Relaxed structures from a DFT study of an O vacancy near the interface of amorphous HfO2 on amorphous InGa3Zn2O8

They can include metastable forms and reference structures, such as a clean host or a free molecule. Learned potentials proposed many of the starting structures, and made any amorphous part.

A reaction's end (Ga30HHf40In10O159Zn20, charge +1), relaxed in r2SCAN:
260
Lattice="11 0 0 0 11 0 0 0 25.96" pbc="T T T"
O 6.229 8.41 0.033
Ga 0.839 4.858 0.169
O 0.595 1.34 0.37
Ga 1.782 9.364 0.515
O 4.251 0.013 0.677
O 4.489 5.766 0.77
O 0.452 8.113 0.844
O 3.407 8.467 0.931
Zn 4.765 1.902 1.01
O 10.232 5.855 0.964
In 9.725 2.427 1.084
O 7.677 9.985 1.314
Zn 7.26 0.855 1.705
O 1.797 5.554 1.662
O 7.157 5.839 1.703
Zn 7.041 8.002 1.783
In 9.769 9.828 1.784
O 1.035 10.395 1.901
Ga 1.396 1.302 2.092
O 6.272 2.641 2.131
Zn 5.661 4.582 2.055
Ga 4.454 9.786 2.091
O 3.151 2.038 2.224
O 0.604 3.077 2.316
Ga 0.482 6.807 2.257
O 8.975 7.804 2.353
O 9.329 0.871 2.511
Ga 8.851 5.698 2.52
In 3.447 6.792 2.484
Zn 2.561 3.887 2.606
O 9.035 3.766 2.719
O 5.204 8.098 2.896
O 5.718 0.067 3
O 1.669 7.882 3.175
O 4.179 4.879 3.358
O 3.29 10.154 3.492
Zn 7.536 2.859 3.641
O 10.575 5.869 3.588
Ga 10.87 4.054 3.713
Ga 1.453 9.683 3.656
Zn 4.004 0.976 3.75
O 1.135 0.825 4.025
O 10.397 9.616 3.954
O 8.137 6.082 4.298
In 9.102 7.947 4.497
Ga 6.68 10.666 4.493
In 10.04 0.713 4.564
O 1.86 4.133 4.573
Ga 5.529 7.935 4.729
O 7.151 8.917 4.68
O 3.307 6.824 4.867
O 7.956 0.985 4.968
O 10.409 2.903 5.086
O 6.549 3.59 5.075
Ga 3.464 5.021 5.14
O 3.712 1.825 5.402
In 1.725 2.231 5.518
Ga 7.172 5.211 5.554
O 5.81 6.428 5.707
O 1.679 9.341 5.658
O 5.793 0.138 6.038
H 2.099 10.149 6.004
Zn 5.061 2.906 6.206
Ga 2.818 7.899 6.212
O 4.56 8.675 6.309
O 9.75 7.916 6.454
O 10.7 0.276 6.568
Ga 7.336 1.016 6.802
O 3.995 4.48 6.828
Ga 10.338 3.501 6.857
Zn 10.919 9.347 6.851
O 7.944 5.179 7.249
O 10.544 5.249 7.221
Ga 4.537 10.393 7.219
O 0.956 2.732 7.354
Zn 5.668 7.254 7.428
O 6.291 2.308 7.582
O 9.053 2.377 7.577
Ga 9.111 6.632 7.631
O 2.043 7.409 7.76
O 8.279 10.779 7.835
Ga 9.88 0.728 8.184
O 7.423 7.649 8.199
Zn 0.908 5.873 8.349
O 5.754 10.366 8.63
In 7.65 3.609 8.69
O 0.57 9.756 8.668
Ga 2.428 10.337 8.72
Ga 4.178 4.651 8.798
O 4.548 6.649 8.874
Ga 7.446 9.409 8.878
Zn 1.819 2.589 8.985
O 3.799 2.832 9.117
Zn 5.484 1.487 9.206
O 10.212 6.879 9.208
Ga 2.865 7.371 9.518
O 5.99 4.62 9.577
O 2.396 5.421 9.601
O 2.047 0.735 9.848
O 3.453 9.133 9.754
O 9.956 0.993 10.016
Ga 10.796 8.697 10.018
O 7.207 2.017 10.08
O 8.998 9.298 10.111
In 6.316 6.626 10.211
O 8.876 4.143 10.425
O 6.466 8.807 10.492
O 1.322 7.717 10.629
O 1.19 3.075 10.746
Ga 9.578 5.851 10.684
Ga 4.906 9.871 10.729
O 4.885 0.701 10.833
Ga 8.353 0.9 11.004
Zn 0.591 0.41 11.057
In 3.324 1.967 11.204
O 8.158 6.828 11.173
Ga 1.871 4.745 11.43
Zn 7.256 3.435 11.562
O 3.587 3.998 11.668
O 10.998 5.261 11.676
Ga 8.009 8.767 11.685
O 0.155 9.591 11.839
O 5.071 6.683 11.885
In 10.297 3.11 12.003
O 7.759 10.641 12.199
O 8.373 2.071 12.495
Ga 4.75 5.047 12.534
Ga 1.159 8.005 12.503
O 4.66 9.407 12.471
O 0.007 1.248 12.741
O 2.138 6.278 12.838
O 2.795 0.883 12.903
O 6.276 4.133 12.966
Zn 5.753 8.022 13.23
O 1.308 3.678 13.309
O 10.612 7.363 13.389
O 7.655 8.207 13.384
Zn 10.39 10.42 13.421
Zn 3.48 10.194 13.639
O 9.731 4.161 13.812
Hf 0.276 5.48 13.869
Hf 7.42 0.768 14.075
Hf 1.546 1.881 14.089
O 2.133 8.592 14.059
O 4.326 5.206 14.383
Zn 8.951 7.402 14.552
O 5.722 2.002 14.686
Hf 3.199 6.888 14.718
O 8.955 10.662 14.711
Hf 5.792 3.995 15.031
O 4.942 7.901 14.989
O 0.575 10.831 15.033
O 8.442 2.109 15.332
O 6.146 10.595 15.275
O 1.681 5.628 15.378
O 2.999 2.378 15.488
O 3.328 10.536 15.539
O 7.375 5.04 15.59
O 10.096 5.926 15.612
O 0.334 2.247 15.711
Hf 9.175 4.042 15.813
Hf 9.943 0.841 16.091
Hf 4.607 0.971 16.101
Hf 1.576 9.454 16.14
O 7.954 7.851 16.168
Hf 6.177 8.844 16.431
O 2.699 7.654 16.604
O -0.001 8.101 16.688
O 5.427 3.945 17.017
Hf 1.822 2.991 17.129
O 10.971 4.12 17.084
Hf 0.699 6.203 17.078
O 10.142 10.374 17.481
O 5.95 1.206 17.602
O 5.484 7.178 17.569
O 8.456 4.267 17.729
Hf 9.145 8.486 17.733
Hf 6.865 5.62 17.791
O 9.516 1.829 17.871
O 3.501 1.881 17.881
O 4.953 9.707 17.932
O 7.509 9.698 17.891
O 2.162 10.075 17.889
O 2.196 4.815 18.021
Hf 3.688 8.078 18.43
O 1.048 1.769 18.529
O 8.247 6.843 18.692
Hf 5.275 2.843 18.783
Hf 10.055 3.645 18.908
O 10.759 5.769 18.917
O 1.657 7.512 18.99
Hf 10.061 0.407 19.236
Hf 6.4 10.931 19.197
Hf 2.673 0.498 19.296
O 6.095 4.76 19.421
O 10.136 8.445 19.543
O 3.837 6.452 19.671
O 6.909 2.097 19.792
Hf 1.78 5.617 19.917
O 4.623 0.933 19.985
O 3.253 9.417 20.097
O 8.349 10.807 20.111
O 0.77 10.791 20.168
O 0.736 3.892 20.328
O 8.873 4.529 20.302
O 9.866 2.071 20.444
O 4.186 3.447 20.424
Hf 9.457 6.514 20.447
Hf 0.97 8.776 20.502
O 6.122 9.746 20.916
O 2.362 1.591 21.122
Hf 4.734 5.33 21.165
Hf 7.582 3.272 21.266
O 0.397 6.798 21.279
O 8.045 7.697 21.329
Hf 0.559 2.274 21.511
O 2.653 5.602 21.75
Hf 8.074 9.644 21.795
Hf 4.363 9.053 21.863
O 10.244 9.484 21.928
Hf 4.205 2.008 21.975
O 6.624 4.918 21.988
O 5.272 7.186 22.02
O 2.27 8.45 22.157
O 6.212 2.152 22.514
O 9.118 5.751 22.526
O 4.238 10.971 22.531
O 8.69 2.795 22.912
O 4.223 3.967 22.899
Hf 7.207 6.698 22.949
O 0.485 3.466 23.12
Hf 1.614 6.776 23.065
O 0.412 0.937 23.225
O 7.104 8.744 23.464
O 8.635 10.764 23.492
Hf 10.633 10.162 23.726
Hf 9.665 4.338 23.82
O 3.157 1.727 24.021
O 0.315 8.22 23.977
O 4.238 8.93 24.031
Hf 7.088 2.228 24.402
O 3.064 6.351 24.427
O 0.278 5.798 24.513
O 5.75 5.966 24.476
Hf 3.919 10.876 24.556
O 6.068 0.335 24.724
Hf 1.262 2.175 24.652
Hf 4.116 4.479 24.768
O 8.382 6.74 24.777
O 1.909 10.324 24.942
O 8.011 3.985 25.003
Hf 7.463 9.936 25.124
O 5.409 3.023 25.428
Hf 10.156 7.365 25.378
Hf 4.591 7.455 25.36
O 10.642 3.507 25.523
O 2.309 3.819 25.5
O 9.574 9.441 25.505
Zn 7.189 5.52 25.789
O 8.207 1.355 25.911

A reaction's end (Ga30HHf40In10O159Zn20, charge +1), relaxed in r2SCAN:
260
Lattice="11 0 0 0 11 0 0 0 25.96" pbc="T T T"
O 6.237 8.417 0.027
Ga 0.854 4.846 0.17
O 0.627 1.327 0.391
Ga 1.796 9.38 0.556
O 4.268 0.015 0.676
O 4.51 5.751 0.749
O 0.423 8.154 0.875
O 3.425 8.466 0.904
Zn 4.791 1.897 1.03
O 10.262 5.855 0.958
In 9.753 2.413 1.082
O 7.721 9.965 1.309
O 1.82 5.549 1.647
Zn 7.3 0.84 1.697
O 7.175 5.827 1.702
Zn 7.054 7.993 1.777
In 9.811 9.798 1.801
O 1.093 10.385 1.974
Ga 1.429 1.291 2.117
O 6.304 2.646 2.126
Zn 5.685 4.573 2.051
Ga 4.49 9.781 2.079
O 3.185 2.035 2.253
O 0.641 3.084 2.319
Ga 0.515 6.808 2.261
In 3.473 6.785 2.443
O 8.969 7.772 2.366
O 9.355 0.865 2.492
Ga 8.873 5.707 2.52
Zn 2.58 3.885 2.628
O 9.064 3.767 2.706
O 5.229 8.084 2.86
O 5.768 0.071 2.975
O 1.73 7.871 3.142
O 4.206 4.886 3.355
O 3.369 10.134 3.51
Zn 7.568 2.853 3.629
O 10.609 5.867 3.583
Ga 10.874 4.053 3.7
Zn 4.031 0.957 3.777
Ga 1.536 9.661 3.767
O 1.159 0.852 4.035
O 10.344 9.613 3.956
O 8.181 6.047 4.315
In 10.078 0.707 4.544
In 9.068 7.952 4.516
Ga 6.744 10.651 4.453
O 1.904 4.148 4.601
Ga 5.45 7.899 4.711
O 7.102 8.888 4.696
O 7.996 0.998 4.928
O 3.422 6.88 4.86
O 10.417 2.911 5.077
O 6.596 3.562 5.093
Ga 3.496 5.061 5.14
O 3.735 1.792 5.441
In 1.751 2.226 5.527
Ga 7.192 5.198 5.557
O 1.63 9.317 5.628
O 5.838 6.417 5.7
O 5.864 0.192 5.982
Ga 2.719 7.978 6.129
Zn 5.071 2.921 6.187
O 4.543 8.67 6.335
O 9.705 7.944 6.48
O 10.66 0.296 6.568
Zn 0.006 9.358 6.692
Ga 7.413 1.108 6.762
Ga 10.325 3.481 6.845
O 4.018 4.494 6.831
Ga 4.731 10.341 7.111
O 10.496 5.23 7.241
O 7.908 5.194 7.28
O 0.949 2.739 7.351
Zn 5.636 7.206 7.415
H 3.142 10.782 7.488
O 6.278 2.312 7.583
O 9.016 2.356 7.554
Ga 9.085 6.646 7.631
O 2.044 7.394 7.727
O 8.228 10.793 7.839
Ga 9.859 0.672 8.188
O 7.377 7.649 8.22
Zn 0.893 5.881 8.299
O 5.715 10.384 8.632
In 7.635 3.611 8.696
O 0.445 9.745 8.652
Ga 4.172 4.638 8.796
O 4.535 6.625 8.883
Ga 7.426 9.413 8.873
Ga 2.212 10.244 8.9
Zn 1.777 2.629 8.995
O 3.763 2.826 9.118
Zn 5.464 1.506 9.197
O 10.188 6.887 9.221
Ga 2.845 7.337 9.472
O 5.972 4.606 9.6
O 2.355 5.412 9.591
O 3.466 9.125 9.609
O 1.977 0.742 9.868
O 9.917 0.999 10.015
Ga 10.725 8.668 10.022
O 7.173 2.023 10.089
O 8.95 9.314 10.123
In 6.306 6.627 10.202
O 8.854 4.144 10.433
O 6.427 8.824 10.485
O 1.337 7.786 10.606
Ga 9.549 5.85 10.689
Ga 4.867 9.876 10.7
O 4.827 0.698 10.803
O 1.173 3.072 10.766
Ga 8.317 0.908 11.008
Zn 0.52 0.444 11.098
In 3.294 1.985 11.207
O 8.138 6.842 11.178
Ga 1.848 4.758 11.435
Zn 7.221 3.442 11.561
O 3.567 4.014 11.664
O 10.977 5.272 11.674
Ga 7.962 8.785 11.691
O 0.114 9.598 11.834
O 5.059 6.685 11.871
In 10.267 3.124 12.022
O 7.699 10.658 12.203
O 4.535 9.363 12.411
O 8.35 2.08 12.496
Ga 4.735 5.056 12.534
Ga 1.142 8.018 12.495
O 10.973 1.266 12.777
O 2.111 6.295 12.823
O 2.768 0.895 12.896
O 6.254 4.138 12.973
Zn 5.701 8.042 13.207
O 1.291 3.696 13.315
O 10.582 7.378 13.375
O 7.605 8.22 13.384
Zn 10.381 10.407 13.444
Zn 3.45 10.204 13.639
O 9.71 4.178 13.813
Hf 0.253 5.5 13.872
Hf 7.407 0.785 14.083
Hf 1.539 1.903 14.098
O 2.101 8.6 14.06
O 4.305 5.223 14.379
Zn 8.922 7.417 14.542
O 5.712 2.014 14.693
Hf 3.18 6.907 14.716
O 8.935 10.668 14.715
Hf 5.765 4.008 15.04
O 4.919 7.926 14.977
O 0.557 10.828 15.036
O 8.44 2.12 15.334
O 6.126 10.602 15.263
O 1.663 5.646 15.37
O 2.998 2.397 15.487
O 3.307 10.55 15.532
O 7.353 5.05 15.593
O 10.079 5.938 15.611
O 0.341 2.238 15.724
Hf 9.154 4.058 15.819
Hf 9.933 0.847 16.095
Hf 4.597 0.975 16.106
O 7.948 7.862 16.163
Hf 1.558 9.46 16.15
Hf 6.167 8.852 16.424
O 2.691 7.664 16.601
O 10.99 8.104 16.691
O 5.409 3.948 17.02
Hf 1.817 2.992 17.138
O 10.962 4.125 17.077
Hf 0.69 6.207 17.082
O 10.138 10.379 17.482
O 5.948 1.21 17.6
O 5.476 7.184 17.557
O 8.445 4.271 17.73
Hf 9.137 8.49 17.735
Hf 6.856 5.628 17.795
O 9.512 1.833 17.872
O 3.494 1.879 17.882
O 4.943 9.715 17.919
O 7.5 9.704 17.884
O 2.152 10.083 17.892
O 2.191 4.819 18.017
Hf 3.683 8.081 18.43
O 1.041 1.772 18.538
O 8.242 6.847 18.689
Hf 5.273 2.845 18.788
Hf 10.053 3.647 18.909
O 10.755 5.767 18.916
O 1.654 7.512 18.986
Hf 10.068 0.414 19.237
Hf 6.404 10.938 19.198
Hf 2.675 0.498 19.305
O 6.084 4.767 19.417
O 10.135 8.442 19.541
O 3.836 6.457 19.671
O 6.912 2.098 19.79
Hf 1.782 5.618 19.919
O 4.627 0.933 19.983
O 3.255 9.422 20.091
O 8.356 10.806 20.107
O 0.771 10.792 20.176
O 0.735 3.893 20.327
O 8.869 4.531 20.296
O 9.863 2.075 20.448
O 4.187 3.444 20.427
Hf 9.46 6.511 20.449
Hf 0.967 8.774 20.505
O 6.129 9.744 20.909
O 2.367 1.593 21.125
Hf 4.741 5.328 21.167
Hf 7.595 3.261 21.272
O 0.403 6.793 21.276
O 8.047 7.691 21.324
Hf 0.562 2.272 21.515
O 2.659 5.593 21.747
Hf 8.081 9.638 21.792
Hf 4.369 9.052 21.859
O 10.254 9.464 21.927
Hf 4.212 2.008 21.983
O 6.635 4.912 21.982
O 5.279 7.183 22.018
O 2.279 8.442 22.148
O 6.222 2.147 22.512
O 9.129 5.744 22.523
O 4.245 10.968 22.528
O 8.703 2.789 22.914
O 4.237 3.967 22.9
Hf 7.218 6.691 22.949
O 0.498 3.457 23.124
Hf 1.627 6.769 23.066
O 0.422 0.928 23.229
O 7.118 8.738 23.46
O 8.647 10.76 23.479
Hf 10.644 10.15 23.724
Hf 9.679 4.335 23.823
O 3.172 1.72 24.018
O 0.342 8.214 23.984
O 4.247 8.928 24.018
Hf 7.098 2.22 24.405
O 3.079 6.345 24.42
O 0.291 5.789 24.51
O 5.771 5.965 24.468
Hf 3.931 10.87 24.56
O 6.082 0.327 24.721
Hf 1.277 2.157 24.66
Hf 4.13 4.473 24.775
O 8.402 6.736 24.775
O 8.026 3.981 25.002
O 1.924 10.325 24.965
Hf 7.484 9.931 25.123
Hf 4.607 7.456 25.343
O 5.422 3.014 25.429
Hf 10.174 7.36 25.38
O 10.659 3.493 25.522
O 2.323 3.808 25.493
O 9.586 9.434 25.483
Zn 7.205 5.516 25.788
O 8.225 1.345 25.901

A reaction's end (Ga30HHf40In10O159Zn20, charge +1), relaxed in r2SCAN:
260
Lattice="11 0 0 0 11 0 0 0 25.96" pbc="T T T"
O 6.191 8.451 0.047
Ga 0.814 4.877 0.157
O 0.513 1.319 0.366
Ga 1.745 9.388 0.551
O 4.231 0.026 0.655
O 4.46 5.777 0.745
O 0.428 8.124 0.839
Zn 4.735 1.921 0.89
O 3.384 8.482 0.897
O 10.214 5.888 0.951
In 9.683 2.44 1.074
O 7.697 9.974 1.317
O 1.777 5.56 1.642
Zn 7.242 0.846 1.729
O 7.143 5.866 1.704
Zn 7.021 8.009 1.79
In 9.755 9.855 1.839
Zn 5.609 4.629 2.006
Ga 4.434 9.761 2.05
O 0.977 10.39 1.952
Ga 1.322 1.299 2.092
O 3.081 2.077 2.103
O 6.158 2.675 2.096
O 0.559 3.076 2.303
Ga 0.48 6.831 2.261
O 8.957 7.821 2.393
Ga 8.865 5.779 2.518
In 3.418 6.794 2.453
O 9.201 0.96 2.59
Zn 2.515 3.902 2.589
O 9.021 3.834 2.66
O 5.73 0.071 2.927
O 5.161 8.085 2.881
O 1.688 7.915 3.132
O 4.154 4.874 3.337
O 3.288 10.232 3.431
Zn 4.01 1.056 3.482
Zn 7.476 3.026 3.473
O 10.61 5.856 3.577
Ga 10.826 4.043 3.699
Ga 1.474 9.705 3.773
O 1.074 0.844 4.013
O 10.278 9.684 3.985
O 8.187 6.123 4.31
Ga 6.552 10.602 4.481
O 1.897 4.042 4.571
In 9.007 8.046 4.563
In 9.916 0.739 4.653
Ga 5.378 7.826 4.738
O 6.988 8.858 4.74
O 3.357 6.83 4.843
O 6.657 3.605 5.038
O 10.356 2.933 5.098
Ga 3.441 5.012 5.125
O 7.861 0.672 5.232
O 3.807 1.905 5.265
In 1.674 2.128 5.525
H 4.338 1.102 5.624
Ga 7.262 5.229 5.563
O 1.606 9.301 5.612
O 5.827 6.352 5.72
O 5.385 0.132 5.866
Ga 2.677 7.944 6.131
Zn 5.232 3.068 6.218
O 4.5 8.564 6.357
O 9.683 8.053 6.516
O 10.814 0.437 6.606
Ga 10.423 3.607 6.849
O 4.02 4.462 6.809
Zn 0.037 9.44 6.77
Ga 7.035 0.563 6.985
O 10.626 5.378 7.088
O 8.034 5.148 7.245
Ga 4.409 10.23 7.247
O 1.127 2.96 7.296
Zn 5.668 7.228 7.416
O 6.341 2.195 7.538
Ga 9.171 6.646 7.609
O 9.286 2.534 7.775
O 2.088 7.373 7.754
O 8.434 10.725 7.916
Ga 9.911 0.812 8.205
O 7.433 7.567 8.241
O 6.013 10.368 8.218
Zn 0.948 5.872 8.324
In 7.699 3.557 8.674
O 0.601 9.726 8.67
Ga 2.427 10.312 8.733
Ga 4.18 4.646 8.793
O 4.572 6.613 8.888
Ga 7.568 9.328 8.883
Zn 1.794 2.575 8.976
O 3.8 2.826 9.111
Zn 5.446 1.601 9.198
O 10.237 6.837 9.225
O 6.019 4.578 9.513
Ga 2.893 7.352 9.493
O 2.411 5.396 9.598
O 3.53 9.106 9.739
O 2.02 0.729 9.834
Ga 10.838 8.659 10.004
O 9.948 0.979 10.073
O 7.179 2.007 10.097
In 6.349 6.593 10.173
O 9.043 9.227 10.165
O 6.466 8.848 10.437
O 8.873 4.129 10.474
O 1.374 7.713 10.629
O 4.822 0.606 10.672
O 1.206 3.054 10.747
Ga 9.58 5.838 10.702
Ga 4.89 9.802 10.838
Ga 8.329 0.884 11.014
Zn 0.578 0.377 11.059
In 3.314 1.934 11.185
O 8.148 6.807 11.191
Ga 1.888 4.729 11.421
Zn 7.282 3.442 11.579
O 3.608 3.973 11.652
O 0.017 5.244 11.675
Ga 8.004 8.749 11.698
O 5.113 6.673 11.866
O 0.194 9.573 11.855
In 10.305 3.079 11.989
O 7.721 10.622 12.201
O 8.369 2.044 12.511
Ga 4.754 5.041 12.521
Ga 1.178 7.987 12.504
O 4.709 9.392 12.566
O 0.038 1.239 12.757
O 2.16 6.265 12.839
O 2.849 0.872 12.908
O 6.273 4.121 12.969
O 1.341 3.668 13.304
Zn 5.785 7.948 13.27
O 10.629 7.341 13.383
O 7.675 8.194 13.4
Zn 10.422 10.401 13.43
Zn 3.472 10.172 13.685
O 9.752 4.131 13.808
Hf 0.288 5.457 13.861
Hf 7.432 0.753 14.082
Hf 1.58 1.877 14.085
O 2.145 8.579 14.068
O 4.326 5.2 14.368
Zn 8.975 7.391 14.565
O 5.74 1.99 14.689
Hf 3.199 6.873 14.73
O 8.975 10.652 14.707
Hf 5.78 3.983 15.029
O 4.948 7.874 15.01
O 0.589 10.81 15.037
O 8.462 2.097 15.336
O 6.15 10.582 15.285
O 1.683 5.61 15.379
O 3.034 2.388 15.483
O 7.367 5.029 15.58
O 10.094 5.916 15.598
O 3.324 10.531 15.57
O 0.378 2.223 15.713
Hf 9.164 4.039 15.805
Hf 9.964 0.836 16.089
Hf 4.616 0.964 16.106
O 7.954 7.841 16.173
Hf 1.568 9.44 16.16
Hf 6.179 8.838 16.443
O 2.695 7.644 16.612
O 10.991 8.087 16.687
O 5.423 3.95 17.02
Hf 1.833 2.989 17.124
O 10.966 4.109 17.071
Hf 0.69 6.187 17.074
O 10.151 10.368 17.48
O 5.954 1.207 17.604
O 5.484 7.175 17.583
O 8.454 4.264 17.724
Hf 9.143 8.483 17.735
Hf 6.861 5.615 17.792
O 9.524 1.822 17.866
O 3.503 1.873 17.876
O 4.953 9.707 17.939
O 7.511 9.697 17.895
O 2.151 10.065 17.905
O 2.188 4.814 18.02
Hf 3.685 8.076 18.435
O 1.055 1.776 18.528
O 8.242 6.841 18.694
Hf 5.271 2.843 18.784
Hf 10.055 3.642 18.902
O 10.752 5.768 18.911
O 1.653 7.515 18.996
Hf 10.052 0.403 19.238
Hf 6.396 10.933 19.2
Hf 2.666 0.503 19.297
O 6.102 4.753 19.427
O 10.128 8.45 19.545
O 3.831 6.446 19.664
O 6.905 2.099 19.789
Hf 1.771 5.619 19.916
O 4.617 0.939 19.985
O 3.25 9.419 20.096
O 8.339 10.811 20.113
O 0.762 10.795 20.17
O 0.727 3.897 20.33
O 8.872 4.53 20.296
O 9.864 2.07 20.438
O 4.174 3.454 20.414
Hf 9.446 6.518 20.447
Hf 0.964 8.781 20.498
O 6.114 9.756 20.921
O 2.351 1.597 21.119
Hf 4.722 5.335 21.166
Hf 7.568 3.288 21.255
O 0.384 6.804 21.275
O 8.037 7.709 21.33
Hf 0.549 2.277 21.513
O 2.643 5.616 21.747
Hf 8.064 9.657 21.804
Hf 4.353 9.062 21.857
O 10.221 9.5 21.934
Hf 4.192 2.015 21.97
O 6.611 4.927 21.991
O 5.261 7.194 22.015
O 2.255 8.462 22.151
O 6.198 2.16 22.499
O 9.104 5.757 22.518
O 4.217 10.981 22.523
O 8.674 2.809 22.903
O 4.203 3.976 22.881
Hf 7.198 6.709 22.947
O 0.468 3.468 23.125
Hf 1.595 6.79 23.059
O 0.4 0.946 23.226
O 7.102 8.753 23.476
O 8.613 10.796 23.496
Hf 10.615 10.175 23.734
Hf 9.652 4.351 23.818
O 3.133 1.734 24.025
O 0.305 8.236 23.969
O 4.218 8.937 24.014
Hf 7.083 2.224 24.379
O 3.051 6.363 24.412
O 0.259 5.811 24.501
O 5.743 5.981 24.475
Hf 3.886 10.877 24.547
O 6.045 0.348 24.715
Hf 1.232 2.177 24.663
Hf 4.087 4.498 24.747
O 8.369 6.735 24.771
O 8.008 3.977 25.01
O 1.881 10.343 24.965
Hf 7.452 9.956 25.133
Hf 4.58 7.471 25.341
O 5.403 3.05 25.373
Hf 10.14 7.387 25.371
O 10.628 3.518 25.523
O 2.286 3.83 25.483
O 9.557 9.451 25.492
Zn 7.186 5.517 25.79
O 8.164 1.352 25.929
